Relaxed structures from a DFT study of O3 adsorbed on bare α-MoO3(010)

They can include metastable forms and reference structures, such as a clean host or a free molecule. Learned potentials proposed many of the starting structures, and made any amorphous part.

A slab (Mo18O57), relaxed in r2SCAN+rVV10 with the first 27 atoms held:
75
Lattice="11.0355 0 0 0 11.7096 0 0 0 23" pbc="T T F"
O 2.753 3.767 5
O 6.432 3.767 5
O 10.111 3.767 5
O 2.753 7.671 5
O 6.432 7.671 5
O 10.111 7.671 5
O 2.753 11.574 5
O 6.432 11.574 5
O 10.111 11.574 5
Mo 2.754 3.602 6.657
Mo 6.432 3.602 6.657
Mo 10.111 3.602 6.657
Mo 2.754 7.505 6.657
Mo 6.432 7.505 6.657
Mo 10.111 7.505 6.657
Mo 2.754 11.409 6.657
Mo 6.432 11.409 6.657
Mo 10.111 11.409 6.657
O 2.754 1.868 6.876
O 6.432 1.868 6.876
O 10.111 1.868 6.876
O 2.754 5.771 6.876
O 6.432 5.771 6.876
O 10.111 5.771 6.876
O 2.754 9.674 6.876
O 6.432 9.674 6.876
O 10.111 9.674 6.876
O 0.914 0.003 7.202
O 0.914 3.891 7.196
O 4.592 3.899 7.195
O 8.272 3.897 7.195
O 0.915 7.806 7.186
O 4.594 7.803 7.193
O 8.271 7.804 7.191
O 4.593 11.707 7.192
O 8.272 11.708 7.195
O 10.111 0 9.028
O 2.751 3.897 9.039
O 6.432 3.896 9.031
O 10.113 3.894 9.048
O 2.759 7.798 9.023
O 6.432 7.799 9.029
O 10.107 7.797 9.02
O 2.755 11.705 9.024
O 6.432 11.706 9.028
O 4.592 2.027 9.344
O 0.914 5.937 9.278
O 4.594 5.928 9.344
O 8.272 5.929 9.329
O 0.914 9.821 9.306
O 4.594 9.833 9.341
O 8.273 9.831 9.333
O 0.921 2.027 9.432
O 8.271 2.027 9.368
Mo 0.915 8.092 9.548
Mo 0.916 0.282 9.569
Mo 4.592 0.291 9.565
Mo 8.272 0.289 9.569
Mo 0.914 4.213 9.574
Mo 4.593 4.193 9.57
Mo 8.269 4.196 9.574
Mo 4.593 8.098 9.564
Mo 8.272 8.097 9.56
O 0.918 0.012 11.214
O 4.59 0.127 11.223
O 8.262 0.099 11.224
O 4.596 4.032 11.228
O 8.25 4.062 11.234
O 0.92 4.16 11.239
O 0.913 7.931 11.207
O 4.59 7.935 11.222
O 8.277 7.933 11.218
O 10.259 2.085 12.178
O 1.227 2.067 12.981
O 11.026 2.106 13.181

A slab (Mo18O57), relaxed in r2SCAN+rVV10 with the first 27 atoms held:
75
Lattice="11.0355 0 0 0 11.7096 0 0 0 23" pbc="T T F"
O 2.753 3.767 5
O 6.432 3.767 5
O 10.111 3.767 5
O 2.753 7.671 5
O 6.432 7.671 5
O 10.111 7.671 5
O 2.753 11.574 5
O 6.432 11.574 5
O 10.111 11.574 5
Mo 2.754 3.602 6.657
Mo 6.432 3.602 6.657
Mo 10.111 3.602 6.657
Mo 2.754 7.505 6.657
Mo 6.432 7.505 6.657
Mo 10.111 7.505 6.657
Mo 2.754 11.409 6.657
Mo 6.432 11.409 6.657
Mo 10.111 11.409 6.657
O 2.754 1.868 6.876
O 6.432 1.868 6.876
O 10.111 1.868 6.876
O 2.754 5.771 6.876
O 6.432 5.771 6.876
O 10.111 5.771 6.876
O 2.754 9.674 6.876
O 6.432 9.674 6.876
O 10.111 9.674 6.876
O 0.915 3.901 7.192
O 4.593 3.901 7.192
O 8.271 3.9 7.192
O 0.92 7.804 7.202
O 4.588 7.804 7.202
O 8.271 7.803 7.181
O 0.918 11.704 7.198
O 4.59 11.704 7.198
O 8.271 11.707 7.189
O 2.754 3.899 9.026
O 6.432 3.895 9.029
O 10.111 3.895 9.029
O 6.439 7.8 8.998
O 10.104 7.8 8.998
O 6.435 11.707 9.018
O 10.108 11.707 9.018
O 2.754 7.804 9.087
O 2.754 11.696 9.071
O 0.918 2.027 9.326
O 4.589 2.027 9.326
O 8.271 2.028 9.343
O 0.912 5.928 9.337
O 4.595 5.928 9.337
O 8.271 5.928 9.334
O 8.272 9.836 9.332
O 0.902 9.832 9.371
O 4.605 9.832 9.371
Mo 8.272 8.1 9.549
Mo 0.907 0.296 9.573
Mo 4.6 0.296 9.574
Mo 8.272 0.292 9.56
Mo 0.914 4.193 9.562
Mo 4.593 4.193 9.562
Mo 8.271 4.195 9.564
Mo 0.9 8.094 9.575
Mo 4.608 8.095 9.575
O 8.272 0.123 11.218
O 0.844 0.167 11.233
O 4.664 0.167 11.233
O 0.917 4.028 11.22
O 4.591 4.028 11.22
O 8.271 4.038 11.223
O 0.771 7.903 11.226
O 4.736 7.903 11.226
O 8.272 7.932 11.207
O 2.753 9.819 11.801
O 2.753 9.424 13.003
O 2.753 8.191 13.214
